Relaxed point defects in Ca8Cu2O9 (C2/m)

Each is one defect in a periodic cell, named by the atoms that it adds and removes. Nearby atoms may have rearranged, and its site needn't be the most stable one. Unless it was free, the lattice is the bulk crystal's, which may come from another functional.

O in place of one Ca atom (Ca39Cu10O46, charge -4), loosely relaxed in r2SCAN:
95
Lattice="5.6617 -8.5352 -0.0299 5.6617 8.5352 -0.0299 -1.9739 0 13.481" pbc="T T T"
Ca 7.239 -0.004 0.628
Ca 7.21 -3.403 0.689
Ca 7.215 3.408 0.688
Ca 1.558 -1.718 0.751
Ca 1.563 1.714 0.753
O 8.786 -1.714 1.327
O 8.783 1.711 1.327
O 3.089 -3.422 1.378
O 3.088 -0.004 1.413
O 3.087 3.427 1.376
Ca 4.633 -5.103 2.13
Ca 10.314 0 2.09
Ca 4.638 5.103 2.132
Ca 4.674 -1.654 2.191
Ca 4.668 1.653 2.189
O 6.271 0.001 2.617
O 6.156 -6.824 2.798
O 6.173 -3.397 2.78
O 6.172 3.394 2.777
O 6.157 6.827 2.798
Ca 7.681 -1.652 3.58
Ca 7.681 1.652 3.587
Ca 2.067 -3.441 3.675
Ca 2.198 0.002 3.721
Ca 2.071 3.438 3.676
O 3.629 -5.132 4.212
O 3.566 -1.83 4.165
O 9.259 0 4.207
O 3.57 1.829 4.165
O 3.63 5.133 4.209
Ca 5.197 -6.818 4.957
Ca 5.244 -3.317 4.99
Ca 5.242 3.323 4.987
Ca 5.197 6.819 4.956
O 6.512 -5.113 5.514
O 0.889 0.001 5.541
O 6.513 5.116 5.515
O 6.989 -2.013 5.604
O 6.983 2.022 5.606
Cu 2.941 -5.188 6.042
Cu 8.566 -0.004 6.014
Cu 2.938 5.192 6.038
Cu 3.305 -1.534 6.065
Cu 3.319 1.524 6.067
O 4.834 -0.005 6.444
Cu 6.135 -1.511 7.202
Cu 6.136 1.516 7.204
Cu 6.391 -5.161 7.34
Cu 6.391 5.161 7.341
Cu 0.761 0 7.373
O 2.825 -5.089 7.905
O 2.642 -1.747 7.867
O 8.453 -0.002 7.86
O 2.644 1.741 7.868
O 2.823 5.087 7.902
Ca 4.139 -6.821 8.397
Ca 4.13 -3.377 8.369
Ca 4.043 -0.003 8.443
Ca 4.13 3.374 8.366
Ca 4.139 6.818 8.397
O 5.754 -5.122 9.155
O 5.682 -1.692 9.168
O 0.095 -0.001 9.184
O 5.683 1.688 9.168
O 5.752 5.119 9.156
Ca 7.257 -3.378 9.709
Ca 7.235 -0.003 9.721
Ca 7.258 3.378 9.71
Ca 1.612 -1.722 9.83
Ca 1.614 1.719 9.83
O 3.181 -6.833 10.578
O 3.17 -3.417 10.597
O 3.17 3.418 10.595
O 3.183 6.829 10.578
O 3.121 -0.003 10.67
Ca 4.701 -5.109 11.268
Ca 4.697 -1.707 11.274
Ca -0.957 -0.001 11.311
Ca 4.692 1.704 11.273
Ca 4.703 5.107 11.271
O 6.254 -3.411 11.979
O 0.574 -1.71 12.037
O 6.273 0.001 11.953
O 0.57 1.709 12.035
O 6.252 3.405 11.976
Ca 2.132 -3.419 12.726
Ca 7.808 -1.711 12.671
Ca 7.809 1.712 12.673
Ca 2.134 3.409 12.724
Ca 2.134 0.003 12.759
O 3.694 -5.12 13.424
O 3.681 -1.722 13.414
O 3.687 1.72 13.418
O 3.688 5.117 13.422
O -1.966 0 13.459

O in place of one Ca atom (Ca39Cu10O46, charge -3, atomic moments summing to 1 μB), loosely relaxed in r2SCAN:
95
Lattice="5.6617 -8.5352 -0.0299 5.6617 8.5352 -0.0299 -1.9739 0 13.481" pbc="T T T"
Ca 7.214 0 0.625
Ca 7.19 -3.399 0.674
Ca 1.542 -1.708 0.727
Ca 1.542 1.708 0.727
Ca 7.19 3.398 0.674
O 8.758 -1.709 1.324
O 8.758 1.709 1.324
O 3.068 -3.422 1.385
O 3.078 -0.001 1.413
O 3.068 3.421 1.385
Ca 4.609 -5.122 2.099
Ca 10.28 -0.001 2.07
Ca 4.61 5.122 2.099
Ca 4.638 -1.66 2.19
Ca 4.638 1.659 2.19
O 6.225 -0.001 2.641
O 6.14 -6.833 2.789
O 6.134 -3.4 2.773
O 6.134 3.399 2.773
O 6.14 6.833 2.789
Ca 2.022 -3.467 3.604
Ca 7.641 -1.647 3.587
Ca 7.641 1.646 3.587
Ca 2.022 3.467 3.603
Ca 2.154 0 3.688
O 3.612 -5.142 4.201
O 3.503 -1.843 4.213
O 9.225 0 4.204
O 3.503 1.843 4.213
O 3.612 5.141 4.2
Ca 5.181 -6.831 4.936
Ca 5.18 6.831 4.936
Ca 5.181 -3.389 4.958
Ca 5.181 3.389 4.957
O 6.542 -5.163 5.509
O 0.897 0 5.547
O 6.541 5.164 5.509
O 6.901 -2.134 5.58
O 6.9 2.133 5.58
Cu 2.938 -5.17 6.018
Cu 2.974 -1.799 6.011
Cu 8.661 -0.001 6.027
Cu 2.974 1.798 6.011
Cu 2.939 5.168 6.018
Cu 6.378 -5.121 7.337
Cu 6.35 -1.86 7.316
O 5.992 -0.002 7.319
Cu 6.347 1.857 7.314
Cu 6.377 5.12 7.338
Cu 0.709 -0.001 7.37
O 2.679 -1.761 7.833
O 8.693 -0.001 7.848
O 2.679 1.759 7.834
O 2.752 -5.131 7.884
O 2.75 5.13 7.884
Ca 4.058 -0.001 8.271
Ca 4.186 -6.791 8.435
Ca 4.113 -3.435 8.399
Ca 4.113 3.433 8.399
Ca 4.187 6.789 8.435
O 5.767 -5.135 9.151
O 5.693 -1.887 9.182
O 0.14 -0.001 9.187
O 5.692 1.885 9.181
O 5.767 5.132 9.151
Ca 7.148 -0.001 9.476
Ca 7.284 -3.427 9.794
Ca 1.637 -1.706 9.826
Ca 1.637 1.704 9.825
Ca 7.283 3.425 9.793
O 3.194 -6.803 10.565
O 3.166 -3.417 10.593
O 3.169 -0.001 10.58
O 3.167 3.415 10.593
O 3.193 6.801 10.565
Ca 4.712 -5.114 11.286
Ca 4.704 -1.709 11.252
Ca -0.99 -0.001 11.281
Ca 4.705 1.708 11.252
Ca 4.712 5.112 11.286
O 6.244 -0.001 11.913
O 6.251 -3.42 12.001
O 0.579 -1.702 12.019
O 0.579 1.701 12.019
O 6.252 3.42 12.001
Ca 7.789 -1.689 12.63
Ca 7.788 1.687 12.629
Ca 2.13 -3.405 12.731
Ca 2.133 -0.001 12.726
Ca 2.13 3.404 12.731
O 3.676 -5.126 13.419
O 3.668 -1.712 13.415
O 9.343 0 13.388
O 3.667 1.712 13.414
O 3.677 5.124 13.419

O in place of one Cu atom (Ca40Cu9O46, charge -1), loosely relaxed in r2SCAN:
95
Lattice="5.6617 -8.5352 -0.0299 5.6617 8.5352 -0.0299 -1.9739 0 13.481" pbc="T T T"
Ca 7.206 -3.416 0.693
Ca 1.551 -1.712 0.709
Ca 7.215 -0.002 0.686
Ca 1.546 1.709 0.71
Ca 7.204 3.415 0.69
O 8.736 -1.729 1.338
O 8.734 1.729 1.337
O 3.09 -3.414 1.414
O 3.09 0.001 1.409
O 3.09 3.409 1.411
Ca 10.321 -0.001 2.016
Ca 4.623 -5.141 2.119
Ca 4.634 -1.708 2.121
Ca 4.636 1.707 2.124
Ca 4.621 5.137 2.12
O 6.17 -6.822 2.798
O 6.145 -3.425 2.804
O 6.157 -0.001 2.813
O 6.148 3.424 2.803
O 6.17 6.819 2.796
Ca 2.025 -3.398 3.615
Ca 7.751 -1.654 3.62
Ca 2.033 -0.002 3.614
Ca 7.751 1.651 3.62
Ca 2.026 3.398 3.613
O 9.324 -0.001 3.976
O 3.565 -5.12 4.27
O 3.593 -1.706 4.268
O 3.592 1.704 4.269
O 3.565 5.119 4.271
Ca 5.091 -6.93 5.014
Ca 5.204 -3.447 4.952
Ca 5.238 0 4.98
Ca 5.203 3.445 4.951
Ca 5.092 6.928 5.013
O 6.553 -5.19 5.523
O 6.564 -1.76 5.524
O 6.564 1.759 5.524
O 6.553 5.188 5.523
O 0.956 -0.001 5.571
Cu 2.944 -5.082 6.059
Cu 2.971 -1.711 6.06
Cu 2.97 1.708 6.06
Cu 2.943 5.078 6.059
O 9.563 -0.003 6.868
Cu 6.351 -5.148 7.339
Cu 6.353 -1.717 7.332
Cu 6.354 1.715 7.332
Cu 6.352 5.146 7.34
Cu 0.796 -0.001 7.418
O 8.34 -0.002 7.792
O 2.735 -5.125 7.877
O 2.739 -1.717 7.883
O 2.739 1.714 7.884
O 2.735 5.121 7.877
Ca 4.147 -6.838 8.417
Ca 4.126 -3.42 8.431
Ca 4.12 -0.002 8.431
Ca 4.126 3.417 8.43
Ca 4.145 6.835 8.422
O 5.744 -5.121 9.137
O 5.75 -1.701 9.132
O 5.749 1.697 9.132
O 5.745 5.118 9.137
O 0.119 -0.001 9.225
Ca 7.287 -3.415 9.791
Ca 1.623 -1.709 9.836
Ca 7.29 -0.002 9.804
Ca 1.623 1.707 9.837
Ca 7.286 3.411 9.791
O 3.17 -6.833 10.579
O 3.183 -3.419 10.591
O 3.188 -0.001 10.592
O 3.185 3.415 10.589
O 3.168 6.831 10.582
Ca 4.708 -5.127 11.292
Ca 4.71 -1.711 11.292
Ca -0.943 -0.002 11.316
Ca 4.709 1.709 11.292
Ca 4.708 5.125 11.292
O 6.249 -3.418 11.974
O 0.6 -1.716 12.019
O 6.258 -0.001 11.964
O 0.6 1.714 12.021
O 6.25 3.415 11.974
Ca 2.132 -3.419 12.733
Ca 7.797 -1.714 12.69
Ca 2.138 -0.002 12.736
Ca 7.801 1.711 12.688
Ca 2.134 3.418 12.73
O 3.68 -5.122 13.431
O 3.683 -1.709 13.434
O -1.956 -0.003 13.418
O 3.683 1.706 13.436
O 3.68 5.122 13.431

O in place of one Cu atom (Ca40Cu9O46, charge -3), loosely relaxed in r2SCAN:
95
Lattice="5.6617 -8.5352 -0.0299 5.6617 8.5352 -0.0299 -1.9739 0 13.481" pbc="T T T"
O 5.644 -1.722 -0.031
Ca 7.205 -3.427 0.695
Ca 1.557 -1.724 0.678
Ca 7.21 -0.004 0.716
Ca 1.555 1.716 0.681
Ca 7.205 3.415 0.694
O 3.096 -3.425 1.413
O 8.742 -1.745 1.356
O 3.122 -0.004 1.36
O 8.744 1.736 1.359
O 3.097 3.414 1.411
Ca 10.35 -0.008 2.015
Ca 4.666 -1.73 2.12
Ca 4.667 1.721 2.118
Ca 4.641 -5.15 2.152
Ca 4.64 5.142 2.153
O 6.216 -6.836 2.766
O 6.169 -3.441 2.814
O 6.169 -0.005 2.819
O 6.17 3.433 2.813
O 6.222 6.826 2.765
Ca 2.125 -0.003 3.518
Ca 2.053 -3.402 3.626
Ca 2.053 3.392 3.625
Ca 7.794 -1.652 3.654
Ca 7.79 1.642 3.653
O 9.349 -0.002 3.937
O 3.65 -1.731 4.218
O 3.651 1.723 4.218
O 3.597 -5.125 4.274
O 3.599 5.114 4.275
Ca 5.233 -3.43 4.998
Ca 5.253 -0.005 4.99
Ca 5.234 3.422 4.996
Ca 5.22 -7.022 5.065
Ca 5.223 7.014 5.062
O 6.582 -5.197 5.532
O 6.584 -1.744 5.532
O 1.397 -0.007 5.543
O 6.584 1.735 5.531
O 6.585 5.186 5.532
Cu 2.94 -1.658 6.016
Cu 2.941 1.654 6.015
Cu 2.971 -5.091 6.054
Cu 2.981 5.081 6.055
O 10.254 -0.004 6.619
Cu 6.317 -5.179 7.347
Cu 6.315 5.167 7.346
Cu 6.442 -1.547 7.388
Cu 6.441 1.532 7.388
Cu 0.838 -0.001 7.468
O 2.716 -5.14 7.864
O 2.739 -1.747 7.869
O 2.737 1.737 7.868
O 2.723 5.13 7.864
O 7.901 -0.004 7.983
Ca 3.942 -7.035 8.24
Ca 3.941 7.026 8.243
Ca 4.125 -3.427 8.416
Ca 4.087 -0.005 8.433
Ca 4.126 3.415 8.415
O 5.728 -5.116 9.136
O 5.728 5.107 9.137
O 5.663 -1.725 9.204
O 5.66 1.713 9.204
O 0.054 -0.005 9.312
Ca 7.26 -3.397 9.767
Ca 1.566 -1.705 9.795
Ca 1.565 1.696 9.795
Ca 7.258 3.385 9.769
Ca 7.165 -0.004 9.953
O 3.118 -6.83 10.625
O 3.15 -3.437 10.594
O 3.156 -0.004 10.6
O 3.152 3.426 10.595
O 3.116 6.821 10.626
Ca 4.68 -5.15 11.242
Ca 4.68 5.143 11.242
Ca 4.657 -1.734 11.305
Ca -1.006 -0.005 11.3
Ca 4.659 1.723 11.305
O 6.231 -3.425 11.991
O 0.587 -1.729 12.019
O 0.587 1.72 12.02
O 6.229 3.417 11.991
O 6.189 -0.005 12.083
Ca 2.118 -3.431 12.721
Ca 7.781 -1.729 12.713
Ca 2.124 -0.006 12.71
Ca 7.78 1.719 12.712
Ca 2.118 3.423 12.721
O 3.675 -5.129 13.44
O -1.965 -0.004 13.433
O 3.669 1.713 13.448
O 3.676 5.12 13.441

O in place of one Cu atom (Ca40Cu9O46, charge -2, atomic moments summing to 1 μB), loosely relaxed in r2SCAN:
95
Lattice="5.6617 -8.5352 -0.0299 5.6617 8.5352 -0.0299 -1.9739 0 13.481" pbc="T T T"
O 5.641 -1.722 -0.029
O 5.641 1.712 -0.03
Ca 7.208 -3.425 0.694
Ca 1.552 -1.725 0.683
Ca 7.214 -0.004 0.711
Ca 1.551 1.715 0.684
Ca 7.208 3.415 0.693
O 3.097 -3.421 1.42
O 8.747 -1.739 1.363
O 3.119 -0.005 1.377
O 8.749 1.73 1.364
O 3.098 3.411 1.42
Ca 10.345 -0.006 2.022
Ca 4.644 -5.146 2.15
Ca 4.669 -1.727 2.13
Ca 4.67 1.718 2.13
Ca 4.644 5.137 2.148
O 6.219 -6.836 2.782
O 6.178 -3.437 2.819
O 6.18 -0.005 2.821
O 6.179 3.429 2.817
O 6.221 6.826 2.782
Ca 2.125 -0.004 3.52
Ca 2.059 -3.408 3.627
Ca 2.058 3.399 3.627
Ca 7.794 -1.651 3.65
Ca 7.793 1.641 3.65
O 9.37 -0.005 3.989
O 3.651 -1.73 4.241
O 3.65 1.723 4.241
O 3.607 -5.133 4.284
O 3.609 5.124 4.283
Ca 5.212 -6.989 5.029
Ca 5.242 -3.433 4.994
Ca 5.271 -0.004 4.99
Ca 5.244 3.425 4.992
Ca 5.214 6.981 5.028
O 6.594 -5.2 5.541
O 6.6 -1.75 5.53
O 1.357 -0.003 5.547
O 6.599 1.741 5.529
O 6.594 5.193 5.541
Cu 2.948 -1.664 6.018
Cu 2.949 1.661 6.018
Cu 2.967 -5.092 6.057
Cu 2.97 5.082 6.056
O -0.888 -0.005 6.769
Cu 6.293 -5.149 7.345
Cu 6.293 5.144 7.345
Cu 6.44 -1.561 7.377
Cu 0.907 -0.001 7.4
Cu 6.438 1.548 7.376
O 2.699 -5.121 7.866
O 2.639 -1.64 7.857
O 7.961 -0.004 7.948
O 2.637 1.63 7.857
O 2.703 5.11 7.865
Ca 3.945 -6.998 8.279
Ca 3.946 6.989 8.28
Ca 4.077 -3.392 8.403
Ca 4.078 3.38 8.404
Ca 4.113 -0.005 8.456
O 5.693 -5.112 9.125
O 5.694 5.102 9.125
O 5.654 -1.721 9.179
O 0.119 -0.004 9.245
O 5.652 1.71 9.179
Ca 7.24 -3.399 9.769
Ca 1.567 -1.728 9.838
Ca 1.567 1.719 9.839
Ca 7.239 3.386 9.769
Ca 7.175 -0.005 9.924
O 3.127 -6.832 10.602
O 3.136 -3.424 10.581
O 3.149 -0.005 10.602
O 3.138 3.413 10.582
O 3.127 6.821 10.602
Ca 4.666 -5.139 11.247
Ca 4.667 5.13 11.247
Ca 4.663 -1.725 11.307
Ca -0.995 -0.005 11.285
Ca 4.664 1.714 11.308
O 6.226 -3.425 11.981
O 0.577 -1.726 12.013
O 0.577 1.716 12.014
O 6.227 3.415 11.981
O 6.195 -0.006 12.067
Ca 2.114 -3.434 12.73
Ca 7.782 -1.724 12.705
Ca 2.125 -0.005 12.722
Ca 7.78 1.714 12.704
Ca 2.114 3.425 12.729
O 3.672 -5.128 13.439
O -1.96 -0.004 13.422
O 3.673 5.118 13.438

Ca in place of one O atom (Ca41Cu10O44, charge +2), relaxed in r2SCAN:
95
Lattice="5.6617 -8.5352 -0.0299 5.6617 8.5352 -0.0299 -1.9739 0 13.481" pbc="T T T"
O 5.678 -1.707 -0.029
O 5.677 1.706 -0.029
Ca 1.55 -1.723 0.649
Ca 1.549 1.723 0.648
Ca 7.223 -3.418 0.687
Ca 7.234 0 0.68
Ca 7.222 3.418 0.688
O 3.109 0 1.332
O 3.097 -3.394 1.433
O 8.782 -1.722 1.394
O 8.782 1.722 1.394
O 3.097 3.394 1.434
Ca 4.651 -5.099 2.091
Ca 4.664 -1.699 2.083
Ca 10.294 0 2.05
Ca 4.664 1.699 2.083
Ca 4.652 5.099 2.09
O 6.183 -6.844 2.845
O 6.17 -3.41 2.832
O 6.24 0 2.797
O 6.17 3.411 2.832
O 6.183 6.844 2.845
Ca 2.101 0 3.314
Ca 7.762 -1.743 3.546
Ca 7.762 1.743 3.546
Ca 2.07 -3.383 3.573
Ca 2.069 3.384 3.572
O 9.297 0 4.238
O 3.61 -5.079 4.284
O 3.597 -1.556 4.303
O 3.597 1.556 4.303
O 3.61 5.08 4.284
Ca 5.13 -6.783 4.915
Ca 5.145 -3.295 4.941
Ca 5.436 0 4.872
Ca 5.144 3.295 4.941
Ca 5.13 6.783 4.915
O 6.519 -5.047 5.543
O 6.679 -1.747 5.538
O 6.679 1.747 5.538
O 6.52 5.048 5.544
Cu 8.682 0 6.041
Cu 3.013 -5.074 6.083
Ca 2.862 -0.002 6.093
Cu 3.011 5.072 6.082
Cu 2.201 -2.547 6.473
Cu 2.202 2.546 6.47
Cu 0.392 0 7.17
Cu 6.056 -4.939 7.359
Cu 6.449 -1.749 7.365
Cu 6.449 1.749 7.365
Cu 6.054 4.936 7.359
O 3.076 -1.548 7.732
O 3.076 1.546 7.731
O 8.327 -0.001 7.845
O 2.725 -5.072 7.888
O 2.724 5.07 7.888
Ca 4.061 -6.829 8.457
Ca 4.144 -3.376 8.533
Ca 4.143 3.375 8.533
Ca 4.061 6.827 8.456
Ca 4.398 0 8.674
O 0.043 0 9.123
O 5.681 -5.106 9.156
O 5.826 -1.745 9.181
O 5.825 1.744 9.181
O 5.681 5.105 9.155
Ca 7.293 -3.436 9.845
Ca 1.621 -1.674 9.751
Ca 1.621 1.673 9.751
Ca 7.293 3.435 9.845
Ca 7.333 -0.001 9.869
O 3.182 -6.818 10.604
O 3.162 -3.371 10.587
O 3.189 0 10.577
O 3.162 3.37 10.587
O 3.183 6.817 10.604
Ca 4.71 -5.125 11.31
Ca -0.934 0 11.313
Ca 4.709 5.123 11.309
Ca 4.729 -1.729 11.356
Ca 4.73 1.729 11.356
O 6.259 -3.428 12.01
O 0.607 -1.71 11.971
O 6.258 -0.001 12.001
O 0.608 1.709 11.972
O 6.259 3.428 12.011
Ca 2.143 -3.396 12.718
Ca 7.808 -1.715 12.702
Ca 2.154 -0.001 12.682
Ca 7.808 1.714 12.702
Ca 2.143 3.396 12.718
O 3.696 -5.116 13.449
O 3.697 5.116 13.449
O -1.959 -0.001 13.475

Ca in place of one O atom (Ca41Cu10O44, charge +4), loosely relaxed in r2SCAN:
95
Lattice="5.6617 -8.5352 -0.0299 5.6617 8.5352 -0.0299 -1.9739 0 13.481" pbc="T T T"
O 5.68 -5.121 -0.02
O 5.68 5.121 -0.02
Ca 7.243 -3.422 0.68
Ca 1.569 -1.71 0.682
Ca 7.238 0 0.67
Ca 1.567 1.709 0.683
Ca 7.242 3.421 0.678
O 3.126 -3.395 1.413
O 8.801 -1.718 1.396
O 3.133 0 1.412
O 8.801 1.718 1.396
O 3.126 3.393 1.415
Ca 10.335 0 2.035
Ca 4.668 -5.091 2.075
Ca 4.702 -1.716 2.078
Ca 4.704 1.715 2.08
Ca 4.667 5.09 2.075
O 6.229 -3.432 2.84
O 6.217 -0.001 2.827
O 6.23 3.431 2.84
O 6.224 -6.887 2.884
O 6.223 6.886 2.881
Ca 2.194 -0.001 3.433
Ca 7.756 -1.724 3.492
Ca 7.755 1.722 3.492
Ca 2.123 -3.377 3.556
Ca 2.123 3.377 3.56
O 9.287 0 4.22
O 3.644 -5.049 4.292
O 3.704 -1.715 4.27
O 3.706 1.714 4.274
O 3.647 5.049 4.293
Ca 5.08 -6.688 4.851
Ca 5.082 6.69 4.851
Ca 5.389 -3.417 4.961
Ca 5.301 -0.002 4.953
Ca 5.393 3.418 4.962
O 6.679 -5.267 5.547
O 6.683 5.269 5.546
O 6.807 -1.637 5.561
O 6.807 1.635 5.56
Cu 8.434 0 5.923
Cu 3.134 -1.88 6.01
Cu 3.157 1.878 6.019
Cu 2.984 -4.961 6.063
Cu 2.986 4.962 6.064
Ca 1.532 0.004 7.146
Cu -1.02 0 7.178
Cu 6.364 -5.145 7.352
Cu 6.422 -1.739 7.351
Cu 6.422 1.735 7.351
Cu 6.365 5.147 7.352
O 2.802 -1.646 7.82
O 8.436 0 7.813
O 2.808 1.646 7.823
O 2.602 -4.953 7.858
O 2.602 4.953 7.859
Ca 4.143 -3.377 8.488
Ca 4.308 -0.002 8.535
Ca 4.145 3.377 8.49
Ca 3.978 -6.567 8.556
Ca 3.978 6.566 8.556
O 0.023 0.001 8.8
O 5.709 -5.121 9.129
O 5.782 -1.723 9.123
O 5.783 1.721 9.123
O 5.708 5.12 9.129
Ca 7.231 -3.459 9.867
Ca 1.63 -1.742 9.881
Ca 7.306 -0.001 9.859
Ca 1.631 1.742 9.882
Ca 7.233 3.458 9.866
O 3.16 -0.001 10.543
O 3.157 -6.807 10.606
O 3.17 -3.394 10.579
O 3.17 3.394 10.579
O 3.158 6.805 10.606
Ca 4.721 -1.713 11.334
Ca -0.981 0 11.343
Ca 4.72 1.712 11.333
Ca 4.704 -5.106 11.353
Ca 4.705 5.105 11.355
O 6.253 -3.428 12.002
O 0.589 -1.686 11.976
O 6.259 0 11.977
O 0.589 1.686 11.977
O 6.253 3.426 12.001
Ca 2.155 -3.404 12.739
Ca 7.8 -1.715 12.71
Ca 2.159 0 12.717
Ca 7.801 1.714 12.711
Ca 2.156 3.403 12.74
O 3.712 -1.705 13.441
O 3.712 1.704 13.442
O -1.949 -0.001 13.458

Ca in place of one O atom (Ca41Cu10O44, charge +3, atomic moments summing to 0.7 μB), loosely relaxed in r2SCAN:
95
Lattice="5.6617 -8.5352 -0.0299 5.6617 8.5352 -0.0299 -1.9739 0 13.481" pbc="T T T"
O 5.683 -5.12 -0.023
O 5.683 5.119 -0.024
Ca 7.242 -3.422 0.675
Ca 1.565 -1.707 0.684
Ca 7.234 -0.001 0.667
Ca 1.565 1.707 0.684
Ca 7.242 3.422 0.675
O 3.122 -3.398 1.416
O 8.789 -1.725 1.377
O 3.122 0 1.426
O 8.788 1.724 1.377
O 3.122 3.397 1.416
Ca 10.319 0 2.028
Ca 4.661 -5.098 2.076
Ca 4.688 -1.716 2.085
Ca 4.688 1.715 2.085
Ca 4.662 5.098 2.076
O 6.212 -3.433 2.831
O 6.192 0 2.815
O 6.213 3.432 2.831
O 6.219 -6.878 2.855
O 6.219 6.878 2.854
Ca 7.747 -1.72 3.49
Ca 2.158 0 3.464
Ca 7.747 1.72 3.49
Ca 2.109 -3.382 3.57
Ca 2.109 3.382 3.569
O 9.234 0 4.127
O 3.629 -5.057 4.282
O 3.68 -1.711 4.28
O 3.679 1.711 4.28
O 3.629 5.057 4.281
Ca 5.081 -6.725 4.839
Ca 5.081 6.725 4.839
Ca 5.28 0 4.946
Ca 5.364 -3.427 4.959
Ca 5.364 3.427 4.959
O 6.659 -5.25 5.541
O 6.762 -1.647 5.546
O 6.762 1.648 5.545
O 6.658 5.249 5.54
Cu 8.339 -0.001 5.884
Cu 3.139 -1.849 6.036
Cu 3.137 1.852 6.035
Cu 2.993 -4.995 6.065
Cu 2.993 4.994 6.064
Cu -1.016 -0.001 7.024
Cu 6.363 -5.141 7.35
Cu 6.427 -1.742 7.349
Ca 1.491 0 7.27
Cu 6.428 1.741 7.349
Cu 6.364 5.142 7.349
O 2.821 -1.66 7.844
O 8.461 0 7.829
O 2.82 1.66 7.843
O 2.655 -5.009 7.866
O 2.655 5.007 7.866
Ca 4.154 -3.401 8.485
Ca 4.319 0 8.533
Ca 4.154 3.4 8.486
Ca 4.041 -6.643 8.559
Ca 4.04 6.642 8.559
O 0.037 -0.001 8.974
O 5.735 -5.119 9.137
O 5.789 -1.723 9.127
O 5.79 1.722 9.126
O 5.736 5.118 9.136
Ca 7.325 -0.001 9.841
Ca 7.261 3.445 9.85
Ca 7.261 -3.446 9.85
Ca 1.637 -1.742 9.902
Ca 1.637 1.742 9.902
O 3.17 -6.806 10.614
O 3.187 -3.399 10.586
O 3.181 0 10.555
O 3.187 3.398 10.586
O 3.17 6.805 10.614
Ca 4.714 -5.108 11.345
Ca 4.733 -1.712 11.329
Ca -0.949 -0.001 11.324
Ca 4.733 1.711 11.329
Ca 4.714 5.107 11.345
O 6.259 -3.427 11.994
O 0.606 -1.698 11.997
O 6.266 0 11.977
O 0.607 1.697 11.998
O 6.259 3.426 11.994
Ca 2.158 -3.413 12.741
Ca 7.809 -1.715 12.702
Ca 2.165 0 12.729
Ca 7.809 1.714 12.702
Ca 2.158 3.412 12.741
O 3.71 -1.707 13.442
O 3.71 1.706 13.442
O -1.948 -0.001 13.451

Ca in place of one O atom (Ca41Cu10O44, charge +1, atomic moments summing to 0.5 μB), relaxed in r2SCAN:
95
Lattice="5.6617 -8.5352 -0.0299 5.6617 8.5352 -0.0299 -1.9739 0 13.481" pbc="T T T"
O 5.67 -5.114 -0.03
O 0.012 0 0.002
O 5.669 5.113 -0.03
Ca 1.551 -1.724 0.646
Ca 1.552 1.723 0.647
Ca 7.223 -3.415 0.689
Ca 7.232 -0.001 0.688
Ca 7.223 3.415 0.689
O 3.112 -0.001 1.322
O 3.1 -3.396 1.425
O 8.779 -1.721 1.401
O 8.778 1.72 1.4
O 3.1 3.397 1.425
Ca 4.653 -5.101 2.096
Ca 4.665 -1.699 2.082
Ca 10.3 0 2.065
Ca 4.664 1.699 2.081
Ca 4.654 5.1 2.096
O 6.194 -6.839 2.826
O 6.17 -3.403 2.825
O 6.231 0 2.804
O 6.17 3.403 2.825
O 6.194 6.84 2.826
Ca 2.107 0.001 3.311
Ca 2.076 -3.388 3.574
Ca 7.762 -1.735 3.572
Ca 7.762 1.734 3.572
Ca 2.077 3.387 3.575
O 9.314 0 4.238
O 3.615 -5.08 4.273
O 3.585 -1.557 4.281
O 3.586 1.557 4.281
O 3.616 5.079 4.275
Ca 5.155 -6.76 4.931
Ca 5.144 -3.292 4.95
Ca 5.384 0 4.886
Ca 5.145 3.292 4.949
Ca 5.155 6.761 4.931
O 6.55 -5.007 5.527
O 6.65 -1.731 5.537
O 6.651 1.731 5.537
O 6.55 5.006 5.528
Cu 3.032 -5.078 6.086
Ca 2.749 0 6.133
Cu 8.748 0 6.056
Cu 3.036 5.076 6.088
Cu 2.23 -2.593 6.483
Cu 2.23 2.592 6.481
Cu 0.275 -0.001 7.143
Cu 6.013 5 7.35
Cu 6.015 -4.999 7.35
Cu 6.46 -1.744 7.369
Cu 6.461 1.743 7.37
O 3.114 -1.56 7.722
O 3.115 1.559 7.721
O 8.326 -0.001 7.847
O 2.731 -5.075 7.895
O 2.735 5.073 7.896
Ca 4.065 -6.829 8.462
Ca 4.16 -3.383 8.534
Ca 4.161 3.38 8.534
Ca 4.065 6.828 8.463
Ca 4.415 -0.001 8.656
O 5.678 -5.095 9.178
O 5.836 -1.741 9.191
O 0.017 0.001 9.167
O 5.835 1.74 9.191
O 5.677 5.095 9.177
Ca 1.604 -1.668 9.695
Ca 1.605 1.668 9.694
Ca 7.293 -3.442 9.836
Ca 7.292 3.441 9.836
Ca 7.34 -0.001 9.871
O 3.175 -6.817 10.626
O 3.162 -3.369 10.587
O 3.191 -0.001 10.56
O 3.163 3.369 10.587
O 3.175 6.816 10.627
Ca 4.708 -5.128 11.308
Ca 4.726 -1.728 11.344
Ca -0.934 0 11.313
Ca 4.726 1.727 11.344
Ca 4.708 5.127 11.307
O 6.257 -3.427 12.015
O 0.608 -1.712 11.974
O 6.254 0 12.008
O 0.608 1.711 11.974
O 6.257 3.426 12.015
Ca 2.141 -3.394 12.708
Ca 7.804 -1.715 12.707
Ca 2.149 0 12.661
Ca 7.805 1.715 12.707
Ca 2.141 3.393 12.709
O 3.704 -1.704 13.445
O 3.704 1.703 13.446
